Relaxed crystal structures

ScAgAl3 (Cmmm), relaxed in r2SCAN:
{"group": "Cmmm", "cell": {"a": 4.055, "b": 21.032, "c": 4.095}, "sites": [["Ag", "2a", 0, 0, 0], ["Ag", "2c", 0.5, 0, 0.5], ["Al", "4i", 0, 0.4065, 0], ["Al", "4j", 0, 0.0952, 0.5], ["Sc", "4i", 0, 0.1935, 0], ["Al", "4j", 0, 0.3029, 0.5]]}

ScAl2 (Cmmm), no spin, relaxed in r2SCAN:
{"group": "Cmmm", "cell": {"a": 4.129, "b": 12.606, "c": 4.157}, "sites": [["Al", "2a", 0, 0, 0], ["Al", "2c", 0.5, 0, 0.5], ["Sc", "4i", 0, 0.3438, 0], ["Al", "4j", 0, 0.1705, 0.5]]}

LaCuAl3 (P4/nmm), relaxed in r2SCAN:
{"group": "P4/nmm", "origin": 2, "cell": {"a": 4.328, "c": 10.495}, "sites": [["Cu", "2c", 0.25, 0.25, 0.9863], ["Al", "4f", 0.75, 0.25, 0.1374], ["Al", "2c", 0.25, 0.25, 0.2984], ["La", "2c", 0.25, 0.25, 0.6283]]}

LaCuAl3 (P21/m), relaxed in r2SCAN:
{"group": "P2_1/m", "cell": {"a": 4.326, "b": 4.3, "c": 52.866, "beta": 89.98}, "sites": [["La", "2e", 0.2496, 0.25, 0.027], ["La", "2e", 0.2504, 0.25, 0.8749], ["La", "2e", 0.2496, 0.25, 0.2248], ["La", "2e", 0.2509, 0.25, 0.6755], ["La", "2e", 0.2481, 0.25, 0.4246], ["Cu", "2e", 0.2496, 0.25, 0.097], ["Cu", "2e", 0.2505, 0.25, 0.8027], ["Cu", "2e", 0.2495, 0.25, 0.2975], ["Cu", "2e", 0.2518, 0.25, 0.6025], ["Cu", "2e", 0.193, 0.25, 0.4981], ["Al", "2e", 0.2504, 0.25, 0.9583], ["Al", "2e", 0.2496, 0.25, 0.1431], ["Al", "2e", 0.2504, 0.25, 0.7568], ["Al", "2e", 0.2486, 0.25, 0.3433], ["Al", "2e", 0.2428, 0.25, 0.557], ["Al", "2e", 0.7497, 0.25, 0.0744], ["Al", "2e", 0.7504, 0.25, 0.9256], ["Al", "2e", 0.7496, 0.25, 0.1745], ["Al", "2e", 0.7505, 0.25, 0.8254], ["Al", "2e", 0.7495, 0.25, 0.2746], ["Al", "2e", 0.7504, 0.25, 0.7255], ["Al", "2e", 0.7482, 0.25, 0.3746], ["Al", "2e", 0.7511, 0.25, 0.6253], ["Al", "2e", 0.7041, 0.25, 0.4735], ["Al", "2e", 0.7308, 0.25, 0.5269]]}

SmCuAl3 (P4/nmm), relaxed in r2SCAN:
{"group": "P4/nmm", "origin": 2, "cell": {"a": 4.2, "c": 52.482}, "sites": [["Sm", "2c", 0.25, 0.25, 0.0249], ["Sm", "2c", 0.25, 0.25, 0.2225], ["Sm", "2c", 0.25, 0.25, 0.4225], ["Sm", "2c", 0.25, 0.25, 0.6776], ["Sm", "2c", 0.25, 0.25, 0.8773], ["Cu", "2c", 0.25, 0.25, 0.0952], ["Cu", "2c", 0.25, 0.25, 0.2959], ["Cu", "2c", 0.25, 0.25, 0.4989], ["Cu", "2c", 0.25, 0.25, 0.604], ["Cu", "2c", 0.25, 0.25, 0.8043], ["Al", "2c", 0.25, 0.25, 0.1402], ["Al", "2c", 0.25, 0.25, 0.3407], ["Al", "2c", 0.25, 0.25, 0.5596], ["Al", "2c", 0.25, 0.25, 0.7594], ["Al", "2c", 0.25, 0.25, 0.9621], ["Al", "4f", 0.75, 0.25, 0.0719], ["Al", "4f", 0.75, 0.25, 0.1724], ["Al", "4f", 0.75, 0.25, 0.2725], ["Al", "4f", 0.75, 0.25, 0.3726], ["Al", "4f", 0.75, 0.25, 0.4716]]}

LaCuAl3 (C2/m), relaxed in r2SCAN:
{"group": "C2/m", "cell": {"a": 6.091, "b": 6.09, "c": 52.989, "beta": 89.97}, "sites": [["La", "4i", 0.2501, 0, 0.0268], ["La", "4i", 0.2504, 0, 0.875], ["La", "4i", 0.2493, 0, 0.2249], ["La", "4i", 0.2511, 0, 0.6753], ["La", "4i", 0.2483, 0, 0.4247], ["Cu", "4i", 0.2498, 0, 0.097], ["Cu", "4i", 0.2506, 0, 0.8027], ["Cu", "4i", 0.2491, 0, 0.2975], ["Cu", "4i", 0.2517, 0, 0.6025], ["Cu", "4i", 0.2204, 0, 0.4981], ["Al", "4i", 0.25, 0, 0.9584], ["Al", "4i", 0.2495, 0, 0.1429], ["Al", "4i", 0.2508, 0, 0.7568], ["Al", "4i", 0.2488, 0, 0.3433], ["Al", "4i", 0.247, 0, 0.5571], ["Al", "8j", 0.4999, 0.75, 0.0743], ["Al", "8j", 0.4994, 0.75, 0.1745], ["Al", "8j", 0.4992, 0.75, 0.2746], ["Al", "8j", 0.4986, 0.7501, 0.3746], ["Al", "8j", 0.4926, 0.7668, 0.4732]]}
